Relaxed structures: P63/mmc Nb2AlC(10-10) on Fm-3m LaTe(100)

3 cells of Nb2AlC(10-10) on 6 of LaTe(100), with [1-210] along [011]; the film is strained by −1.5% and −1.6% in the plane and +1.4% along its normal. The learned potential PET-MAD placed the film on the substrate, for up to three pairs of terminations. DFT then relaxed up to 6 Å on each side of the interface, with the rest of the substrate held and the rest of the film rigid, and the same atoms of each slab alone.

The interface (30 Al, 30 C, 24 La, 60 Nb and 24 Te atoms), relaxed in r2SCAN+rVV10:
168
Lattice="9.1449 0 0 0 13.7174 0 0 0 38.4" pbc="T T F"
Te 0.015 4.565 6.508
Te 4.588 4.565 6.508
Te 0.015 9.137 6.508
Te 4.588 9.137 6.508
Te 0.015 13.71 6.508
Te 4.588 13.71 6.508
La 2.302 2.28 6.92
La 6.874 2.28 6.92
La 2.302 6.853 6.92
La 6.874 6.853 6.92
La 2.302 11.425 6.92
La 6.874 11.425 6.92
La 0.008 4.566 9.841
La 4.58 4.566 9.841
La 0.008 9.139 9.841
La 4.58 9.139 9.841
La 0.008 13.711 9.841
La 4.58 13.711 9.841
Te 2.295 2.281 9.995
Te 6.867 2.281 9.995
Te 2.295 6.853 9.995
Te 6.867 6.853 9.995
Te 2.295 11.426 9.995
Te 6.867 11.426 9.995
La 2.288 6.85 13.05
La 2.288 11.422 13.05
Te 4.596 9.136 13.062
Te 9.129 9.136 13.064
La 2.295 2.277 13.178
La 6.861 2.277 13.205
La 6.864 6.826 13.15
La 6.864 11.446 13.152
Te 0.003 0.012 13.294
Te 4.58 0.009 13.277
Te 0.003 4.543 13.294
Te 4.58 4.545 13.279
Te 2.309 6.673 16.104
Te 2.31 11.595 16.106
La 0.155 9.133 16.254
La 4.417 9.133 16.255
Te 6.848 6.798 16.446
Te 6.848 11.468 16.446
Te 2.312 2.271 16.527
Te 6.878 2.273 16.555
La 0.093 4.553 17.076
La 0.093 13.711 17.089
La 4.525 0.007 17.198
La 4.524 4.541 17.185
Nb 2.248 6.81 18.85
Al 6.879 9.126 18.796
Nb 2.248 11.443 18.85
Nb 8.326 6.898 18.994
Nb 5.332 6.963 19.019
Nb 5.332 11.289 19.018
Nb 8.326 11.354 18.994
Al 0.813 9.126 19.128
Al 3.644 9.126 19.12
C 0.712 5.505 19.597
C 3.8 5.538 19.611
C 0.712 12.747 19.597
C 3.8 12.714 19.612
C 6.816 5.529 19.721
C 6.816 12.725 19.72
Nb 2.257 0.103 20.626
Nb 2.257 4.433 20.626
Nb 5.3 0.094 20.698
Nb 8.342 0.101 20.687
Nb 5.301 4.442 20.698
Nb 8.342 4.435 20.686
Al 5.365 9.126 21.057
Al 8.293 9.126 21.109
Al 2.243 9.126 21.343
Nb 0.729 6.87 21.543
Nb 3.772 6.878 21.547
Nb 0.729 11.383 21.543
Nb 3.772 11.375 21.546
Al 0.743 2.268 21.601
Al 3.765 2.268 21.6
Al 6.82 2.268 21.61
Nb 6.825 6.87 21.597
Nb 6.825 11.383 21.596
C 2.252 5.633 22.443
C 2.252 12.62 22.442
C 5.296 5.644 22.475
C 8.352 5.637 22.471
C 5.296 12.61 22.474
C 8.352 12.616 22.47
Nb 0.733 0.093 23.406
Nb 3.769 0.092 23.407
Nb 6.824 0.097 23.43
Nb 0.734 4.443 23.405
Nb 3.77 4.443 23.407
Nb 6.825 4.438 23.429
Al 0.673 9.126 23.508
Al 3.837 9.126 23.492
Al 6.816 9.126 23.455
Al 2.252 2.268 24.294
Al 5.3 2.268 24.294
Al 8.348 2.268 24.294
Nb 2.251 6.925 24.276
Nb 5.3 6.925 24.276
Nb 8.348 6.925 24.276
Nb 2.251 11.327 24.273
Nb 5.3 11.327 24.273
Nb 8.348 11.327 24.273
C 0.728 5.697 25.186
C 3.776 5.697 25.186
C 6.825 5.697 25.186
C 0.726 12.555 25.185
C 3.774 12.555 25.185
C 6.823 12.555 25.185
Nb 2.25 0.066 26.098
Nb 5.298 0.066 26.098
Nb 8.346 0.066 26.098
Nb 2.253 4.47 26.094
Nb 5.301 4.47 26.094
Nb 8.35 4.47 26.094
Al 2.251 9.126 26.077
Al 5.3 9.126 26.077
Al 8.348 9.126 26.077
Al 0.726 2.266 27.032
Al 3.774 2.266 27.032
Al 6.822 2.266 27.032
Nb 0.727 6.937 26.959
Nb 3.776 6.937 26.959
Nb 6.824 6.937 26.959
Nb 0.727 11.315 26.958
Nb 3.775 11.315 26.958
Nb 6.824 11.315 26.958
C 2.252 5.73 27.878
C 5.301 5.73 27.878
C 8.349 5.73 27.878
C 2.251 12.523 27.878
C 5.299 12.523 27.878
C 8.348 12.523 27.878
Al 0.728 9.122 28.671
Al 3.777 9.122 28.671
Al 6.825 9.122 28.671
Nb 0.728 0.04 28.803
Nb 3.777 0.04 28.803
Nb 6.825 0.04 28.803
Nb 0.731 4.495 28.796
Nb 3.779 4.495 28.796
Nb 6.827 4.495 28.796
Al 2.252 2.264 29.643
Al 5.301 2.264 29.643
Al 8.349 2.264 29.643
Nb 2.251 6.946 29.663
Nb 5.3 6.946 29.663
Nb 8.348 6.946 29.663
Nb 2.252 11.297 29.657
Nb 5.3 11.297 29.657
Nb 8.349 11.297 29.657
C 0.726 5.878 30.707
C 3.775 5.878 30.707
C 6.823 5.878 30.707
C 0.727 12.358 30.706
C 3.776 12.358 30.706
C 6.824 12.358 30.706
Nb 2.253 4.548 31.326
Nb 5.301 4.548 31.326
Nb 8.35 4.548 31.326
Nb 2.254 13.691 31.325
Nb 5.302 13.691 31.325
Nb 8.35 13.691 31.325
Al 0.726 2.261 31.984
Al 3.775 2.261 31.984
Al 6.823 2.261 31.984

The strained slab of P63/mmc Nb2AlC(10-10) alone (30 Al, 30 C and 60 Nb atoms), relaxed in r2SCAN+rVV10:
120
Lattice="9.1449 0 0 0 13.7174 0 0 0 26.88" pbc="T T F"
Al 0.732 9.126 6.358
Al 3.78 9.126 6.358
Al 6.828 9.126 6.358
Nb 2.256 6.928 7.273
Nb 5.304 6.928 7.273
Nb 8.353 6.928 7.273
Nb 2.256 11.324 7.272
Nb 5.304 11.324 7.272
Nb 8.352 11.324 7.272
C 0.732 5.581 7.902
C 3.78 5.581 7.902
C 6.828 5.581 7.902
C 0.732 12.672 7.901
C 3.78 12.672 7.901
C 6.828 12.672 7.901
Nb 2.256 0.068 8.912
Nb 5.304 0.068 8.912
Nb 8.352 0.068 8.912
Nb 2.256 4.468 8.913
Nb 5.304 4.468 8.913
Nb 8.352 4.468 8.913
Al 2.255 9.126 8.977
Al 5.304 9.126 8.977
Al 8.352 9.126 8.977
Nb 0.732 6.891 9.831
Nb 3.78 6.891 9.831
Nb 6.828 6.891 9.831
Nb 0.731 11.362 9.83
Nb 3.78 11.362 9.83
Nb 6.828 11.362 9.83
Al 0.732 2.268 9.85
Al 3.78 2.268 9.85
Al 6.828 2.268 9.85
C 2.256 5.651 10.723
C 5.304 5.651 10.723
C 8.352 5.651 10.723
C 2.255 12.602 10.722
C 5.304 12.602 10.722
C 8.352 12.602 10.722
Al 0.731 9.126 11.568
Al 3.779 9.126 11.568
Al 6.828 9.126 11.568
Nb 0.731 0.084 11.654
Nb 3.779 0.084 11.654
Nb 6.828 0.084 11.654
Nb 0.732 4.451 11.654
Nb 3.78 4.451 11.654
Nb 6.828 4.451 11.654
Al 2.256 2.268 12.547
Al 5.304 2.268 12.547
Al 8.353 2.268 12.547
Nb 2.255 6.926 12.528
Nb 5.304 6.926 12.528
Nb 8.352 6.926 12.528
Nb 2.255 11.328 12.526
Nb 5.304 11.328 12.526
Nb 8.352 11.328 12.526
C 0.732 5.698 13.438
C 3.78 5.698 13.438
C 6.829 5.698 13.438
C 0.73 12.555 13.438
C 3.779 12.555 13.438
C 6.827 12.555 13.438
Nb 2.257 4.47 14.347
Nb 5.306 4.47 14.347
Nb 8.354 4.47 14.347
Al 2.255 9.127 14.33
Al 5.304 9.127 14.33
Al 8.352 9.127 14.33
Nb 2.254 0.066 14.351
Nb 5.302 0.066 14.351
Nb 8.35 0.066 14.351
Nb 0.731 6.938 15.212
Nb 3.78 6.938 15.212
Nb 6.828 6.938 15.212
Nb 0.731 11.315 15.211
Nb 3.779 11.315 15.211
Nb 6.828 11.315 15.211
Al 0.73 2.266 15.284
Al 3.778 2.266 15.284
Al 6.826 2.266 15.284
C 2.256 5.73 16.131
C 5.305 5.73 16.131
C 8.353 5.73 16.131
C 2.255 12.524 16.131
C 5.304 12.524 16.131
C 8.352 12.524 16.131
Al 0.733 9.123 16.924
Al 3.781 9.123 16.924
Al 6.829 9.123 16.924
Nb 0.735 4.495 17.049
Nb 3.783 4.495 17.049
Nb 6.831 4.495 17.049
Nb 0.733 0.04 17.056
Nb 3.781 0.04 17.056
Nb 6.829 0.04 17.056
Al 2.257 2.264 17.896
Al 5.305 2.264 17.896
Al 8.353 2.264 17.896
Nb 2.255 6.946 17.916
Nb 5.304 6.946 17.916
Nb 8.352 6.946 17.916
Nb 2.256 11.297 17.91
Nb 5.305 11.297 17.91
Nb 8.353 11.297 17.91
C 0.73 5.879 18.96
C 3.779 5.879 18.96
C 6.827 5.879 18.96
C 0.731 12.358 18.959
C 3.78 12.358 18.959
C 6.828 12.358 18.959
Nb 2.257 4.549 19.578
Nb 5.305 4.549 19.578
Nb 8.354 4.549 19.578
Nb 2.258 13.692 19.578
Nb 5.306 13.692 19.578
Nb 8.354 13.692 19.578
Al 0.73 2.262 20.236
Al 3.779 2.262 20.236
Al 6.827 2.262 20.236
